Relaxed structures: C2/m As2Te3(100) on P63/mmc YCuO2(10-10)

3 cells of As2Te3(100) on 3 of YCuO2(10-10), with [011] along [1-210]; the film is strained by +3.9% and −4.7% in the plane and +1.1% along its normal. The learned potential PET-MAD placed the film on the substrate, for up to three pairs of terminations. DFT then relaxed up to 6 Å on each side of the interface, with the rest of the substrate held and the rest of the film rigid, and the same atoms of each slab alone.

The interface (48 As, 36 Cu, 72 O, 72 Te and 36 Y atoms), relaxed in r2SCAN+rVV10:
264
Lattice="-10.5565 0 0 -3.5188 -11.3472 0 0 0 61.44" pbc="T T F"
O -10.553 -10.315 6.978
O -7.034 -10.315 6.978
O -3.515 -10.315 6.978
Cu -10.552 -8.512 7.011
Cu -7.033 -8.512 7.011
Cu -3.514 -8.512 7.011
O -10.561 -6.711 6.981
O -7.042 -6.711 6.981
O -3.523 -6.711 6.981
Y -12.313 -11.166 7.905
Y -8.794 -11.166 7.905
Y -5.275 -11.166 7.905
Y -12.32 -5.856 7.906
Y -8.801 -5.856 7.906
Y -5.283 -5.856 7.906
O -10.558 -4.644 8.877
O -7.04 -4.644 8.877
O -3.521 -4.644 8.877
O -10.552 -1.031 8.878
O -7.033 -1.031 8.878
O -3.514 -1.031 8.878
Cu -10.555 -2.837 8.97
Cu -7.036 -2.837 8.97
Cu -3.517 -2.837 8.97
O -12.314 -10.32 9.939
O -8.796 -10.32 9.939
O -5.277 -10.32 9.939
Cu -12.316 -8.51 9.93
Cu -8.797 -8.51 9.93
Cu -5.278 -8.51 9.93
O -12.317 -6.701 9.94
O -8.798 -6.701 9.94
O -5.279 -6.701 9.94
Y -10.557 -5.634 10.925
Y -7.038 -5.634 10.925
Y -3.52 -5.634 10.925
Y -10.556 -0.038 10.925
Y -7.037 -0.038 10.925
Y -3.518 -0.038 10.925
O -8.797 -4.649 11.945
O -5.278 -4.649 11.945
O -1.759 -4.649 11.945
Cu -8.797 -2.837 11.945
Cu -5.278 -2.837 11.945
Cu -1.759 -2.837 11.945
O -8.797 -1.024 11.945
O -5.278 -1.024 11.945
O -1.759 -1.024 11.945
O -10.556 -10.323 12.96
O -7.038 -10.323 12.96
O -3.519 -10.323 12.96
Cu -10.556 -8.51 12.96
Cu -7.038 -8.51 12.96
Cu -3.519 -8.51 12.96
O -10.556 -6.698 12.96
O -7.038 -6.698 12.96
O -3.519 -6.698 12.96
Y -8.797 -5.674 13.976
Y -5.278 -5.674 13.976
Y -1.759 -5.674 13.976
Y -8.797 0 13.976
Y -5.278 0 13.976
Y -1.759 0 13.976
O -10.556 -4.649 14.992
O -7.038 -4.649 14.992
O -3.519 -4.649 14.992
Cu -10.556 -2.837 14.992
Cu -7.038 -2.837 14.992
Cu -3.519 -2.837 14.992
O -10.557 -1.024 14.992
O -7.038 -1.024 14.992
O -3.519 -1.024 14.992
O -12.316 -10.323 16.008
O -8.797 -10.323 16.008
O -5.278 -10.323 16.008
Cu -12.316 -8.51 16.008
Cu -8.797 -8.51 16.008
Cu -5.278 -8.51 16.008
O -12.316 -6.698 16.008
O -8.797 -6.698 16.008
O -5.278 -6.698 16.008
Y -10.556 -5.674 17.024
Y -7.038 -5.674 17.024
Y -3.519 -5.674 17.024
Y -7.038 0 17.024
Y -3.519 0 17.024
Y 0 0 17.024
O -8.797 -4.649 18.039
O -5.278 -4.649 18.039
O -1.759 -4.649 18.039
Cu -8.797 -2.837 18.039
Cu -5.278 -2.837 18.039
Cu -1.759 -2.837 18.039
O -8.797 -1.024 18.039
O -5.278 -1.024 18.039
O -1.759 -1.024 18.039
O -10.567 -10.314 19.048
O -7.051 -10.309 19.04
O -3.518 -10.313 19.047
O -10.553 -6.706 19.049
O -7.027 -6.705 19.045
O -3.511 -6.705 19.049
Cu -10.563 -8.51 19.057
Cu -7.04 -8.507 19.051
Cu -3.51 -8.51 19.059
Y -12.318 -11.339 20.07
Y -8.808 -11.304 20.072
Y -5.293 -11.302 20.06
Y -12.31 -5.695 20.069
Y -8.784 -5.702 20.06
Y -5.269 -5.713 20.068
O -10.592 -1.025 21.043
O -10.536 -4.652 21.062
O -7.022 -4.65 21.081
O -3.522 -4.643 21.071
Cu -10.563 -2.839 21.065
Cu -7.032 -2.838 21.101
Cu -3.519 -2.833 21.098
O -7.023 -1.026 21.068
O -3.532 -1.024 21.075
Cu -12.326 -8.507 22.018
Cu -8.787 -8.523 22.032
Cu -5.28 -8.507 22.038
O -12.319 -10.303 22.08
O -8.809 -10.318 22.122
O -5.315 -10.302 22.089
O -12.326 -6.711 22.093
O -8.759 -6.726 22.071
O -5.255 -6.71 22.118
Y -10.571 -0.087 23.045
Y -10.53 -5.618 23.062
Y -6.998 -5.545 23.096
Y -3.51 -5.516 23.096
Y -3.553 -0.158 23.102
Y -7.059 -0.137 23.109
O -8.828 -1.241 23.654
O -1.723 -4.56 23.864
Cu -8.746 -3.017 23.867
Cu -1.824 -2.769 23.918
O -5.261 -4.635 24.022
Cu -5.279 -2.829 24.041
O -5.31 -1.024 24.048
O -1.762 -0.965 24.007
O -8.774 -4.808 24.096
Te -12.596 -10.236 25.866
Te -11.564 -6.582 25.958
Te -10.498 -2.663 26.038
As -9.604 -4.961 27.136
As -8.443 -1.209 27.099
Te -5.885 -11.009 27.223
As -10.708 -8.752 27.227
Te -4.778 -7.176 27.211
Te -3.556 -3.382 27.218
As -3.749 -9.497 28.342
As -1.364 -2.01 28.345
As -2.582 -5.697 28.413
Te -7.024 -4.023 28.621
Te -5.809 -0.292 28.63
Te -8.219 -7.788 28.654
Te -10.788 -4.575 29.444
Te -9.573 -0.784 29.418
Te -11.947 -8.361 29.5
As -7.015 -10.431 29.689
As -5.888 -6.554 29.685
As -4.652 -2.74 29.705
Te -4.848 -8.977 30.766
Te -3.701 -5.182 30.816
Te -2.581 -1.361 30.909
As -10.488 -11.186 30.962
As -9.342 -7.406 31.002
As -8.131 -3.606 30.987
Te -8.531 -9.692 32.184
Te -7.358 -5.91 32.184
Te -6.185 -2.127 32.184
Te -12.62 -8.068 33.175
Te -11.447 -4.286 33.175
Te -10.274 -0.503 33.175
As -11.88 -10.402 34.389
As -10.707 -6.62 34.389
As -9.534 -2.837 34.389
Te -5.809 -8.794 34.602
Te -4.636 -5.011 34.602
Te -3.463 -1.229 34.602
As -4.795 -11.21 35.705
As -3.622 -7.427 35.705
As -2.45 -3.645 35.705
Te -9.285 -9.467 36.012
Te -8.112 -5.685 36.012
Te -6.939 -1.903 36.012
Te -13.016 -9.977 36.738
Te -11.843 -6.194 36.738
Te -10.671 -2.412 36.738
As -6.948 -8.224 37.044
As -5.775 -4.442 37.044
As -4.602 -0.659 37.044
Te -5.93 -10.643 38.149
Te -4.757 -6.86 38.149
Te -3.584 -3.078 38.149
As -10.415 -9.016 38.357
As -9.242 -5.234 38.357
As -8.069 -1.451 38.357
Te -8.498 -7.578 39.57
Te -7.325 -3.795 39.57
Te -6.152 -0.013 39.57
Te -3.204 -9.736 40.561
Te -2.031 -5.954 40.561
Te -0.858 -2.171 40.561
As -11.847 -8.287 41.775
As -10.675 -4.505 41.775
As -9.502 -0.723 41.775
Te -6.949 -10.461 41.988
Te -5.776 -6.679 41.988
Te -4.603 -2.897 41.988
As -4.763 -9.095 43.091
As -3.59 -5.313 43.091
As -2.417 -1.53 43.091
Te -10.425 -11.135 43.399
Te -9.253 -7.353 43.399
Te -8.08 -3.571 43.399
Te -12.984 -7.862 44.125
Te -11.811 -4.08 44.125
Te -10.638 -0.297 44.125
As -8.088 -9.892 44.431
As -6.915 -6.11 44.431
As -5.742 -2.327 44.431
Te -5.898 -8.528 45.535
Te -4.725 -4.746 45.535
Te -3.552 -0.963 45.535
As -11.555 -10.684 45.743
As -10.382 -6.902 45.743
As -9.21 -3.119 45.743
Te -9.639 -9.245 46.957
Te -8.466 -5.463 46.957
Te -7.293 -1.681 46.957
Te -3.171 -7.621 47.947
Te -1.998 -3.839 47.947
Te -0.825 -0.057 47.947
As -12.988 -9.955 49.162
As -11.815 -6.173 49.162
As -10.642 -2.39 49.162
Te -6.901 -8.329 49.405
Te -5.728 -4.546 49.405
Te -4.555 -0.764 49.405
As -5.866 -10.732 50.511
As -4.693 -6.95 50.511
As -3.52 -3.167 50.511
Te -10.311 -9.011 50.913
Te -9.138 -5.229 50.913
Te -7.965 -1.446 50.913
Te -3.527 -9.497 51.504
Te -2.354 -5.714 51.504
Te -1.181 -1.932 51.504
As -7.944 -7.808 51.873
As -6.771 -4.026 51.873
As -5.598 -0.243 51.873
Te -6.89 -10.167 52.984
Te -5.717 -6.385 52.984
Te -4.544 -2.602 52.984
As -11.346 -8.657 53.296
As -10.173 -4.875 53.296
As -9 -1.092 53.296
Te -10.584 -10.958 54.47
Te -9.411 -7.176 54.47
Te -8.238 -3.393 54.47

The strained slab of C2/m As2Te3(100) alone (48 As and 72 Te atoms), relaxed in r2SCAN+rVV10:
120
Lattice="-10.5565 0 0 -3.5188 -11.3472 0 0 0 43.2" pbc="T T F"
Te -12.882 -10.045 7.282
Te -11.709 -6.262 7.282
Te -10.536 -2.48 7.282
As -10.933 -8.557 8.448
As -9.76 -4.774 8.448
As -8.587 -0.992 8.448
Te -5.987 -10.855 8.72
Te -4.814 -7.073 8.72
Te -3.641 -3.29 8.72
As -3.789 -9.424 9.819
As -2.616 -5.641 9.819
As -1.444 -1.859 9.819
Te -8.231 -7.769 10.171
Te -7.058 -3.986 10.171
Te -5.885 -0.204 10.171
Te -11.981 -8.213 10.822
Te -10.808 -4.431 10.822
Te -9.635 -0.649 10.822
As -7.065 -10.309 11.179
As -5.892 -6.527 11.179
As -4.719 -2.744 11.179
Te -4.869 -8.913 12.281
Te -3.696 -5.13 12.281
Te -2.523 -1.348 12.281
As -10.494 -11.132 12.52
As -9.321 -7.35 12.52
As -8.148 -3.567 12.52
Te -8.533 -9.629 13.719
Te -7.36 -5.847 13.719
Te -6.187 -2.064 13.719
Te -12.622 -8.005 14.709
Te -11.449 -4.223 14.709
Te -10.276 -0.44 14.709
As -11.882 -10.339 15.924
As -10.709 -6.557 15.924
As -9.536 -2.774 15.924
Te -5.811 -8.731 16.137
Te -4.638 -4.948 16.137
Te -3.465 -1.166 16.137
As -4.798 -11.147 17.239
As -3.625 -7.364 17.239
As -2.452 -3.582 17.239
Te -9.287 -9.404 17.547
Te -8.114 -5.622 17.547
Te -6.942 -1.839 17.547
Te -13.019 -9.914 18.273
Te -11.846 -6.131 18.273
Te -10.673 -2.349 18.273
As -6.95 -8.161 18.579
As -5.777 -4.378 18.579
As -4.604 -0.596 18.579
Te -5.933 -10.58 19.683
Te -4.76 -6.797 19.683
Te -3.587 -3.015 19.683
As -10.417 -8.953 19.892
As -9.244 -5.171 19.892
As -8.071 -1.388 19.892
Te -9.674 -11.297 21.105
Te -8.501 -7.515 21.105
Te -7.328 -3.732 21.105
Te -3.206 -9.673 22.096
Te -2.033 -5.89 22.096
Te -0.86 -2.108 22.096
As -11.85 -8.224 23.31
As -10.677 -4.442 23.31
As -9.504 -0.659 23.31
Te -6.952 -10.398 23.523
Te -5.779 -6.616 23.523
Te -4.606 -2.834 23.523
As -4.766 -9.032 24.626
As -3.593 -5.25 24.626
As -2.42 -1.467 24.626
Te -10.428 -11.072 24.934
Te -9.255 -7.29 24.934
Te -8.082 -3.507 24.934
Te -2.43 -7.799 25.659
Te -1.257 -4.017 25.659
Te -0.084 -0.234 25.659
As -8.091 -9.829 25.965
As -6.918 -6.046 25.965
As -5.745 -2.264 25.965
Te -5.901 -8.465 27.07
Te -4.728 -4.683 27.07
Te -3.555 -0.9 27.07
As -11.558 -10.621 27.278
As -10.385 -6.839 27.278
As -9.212 -3.056 27.278
Te -9.642 -9.182 28.491
Te -8.469 -5.4 28.491
Te -7.296 -1.618 28.491
Te -4.347 -11.341 29.482
Te -3.174 -7.558 29.482
Te -2.001 -3.776 29.482
As -12.991 -9.892 30.696
As -11.818 -6.11 30.696
As -10.645 -2.327 30.696
Te -6.904 -8.266 30.94
Te -5.731 -4.483 30.94
Te -4.558 -0.701 30.94
As -5.868 -10.669 32.045
As -4.695 -6.887 32.045
As -3.522 -3.104 32.045
Te -10.313 -8.948 32.448
Te -9.14 -5.166 32.448
Te -7.967 -1.383 32.448
Te -3.529 -9.434 33.039
Te -2.356 -5.651 33.039
Te -1.183 -1.869 33.039
As -7.946 -7.745 33.408
As -6.773 -3.963 33.408
As -5.601 -0.18 33.408
Te -6.893 -10.104 34.519
Te -5.72 -6.321 34.519
Te -4.547 -2.539 34.519
As -11.349 -8.594 34.83
As -10.176 -4.812 34.83
As -9.003 -1.029 34.83
Te -10.586 -10.895 36.005
Te -9.413 -7.113 36.005
Te -8.24 -3.33 36.005
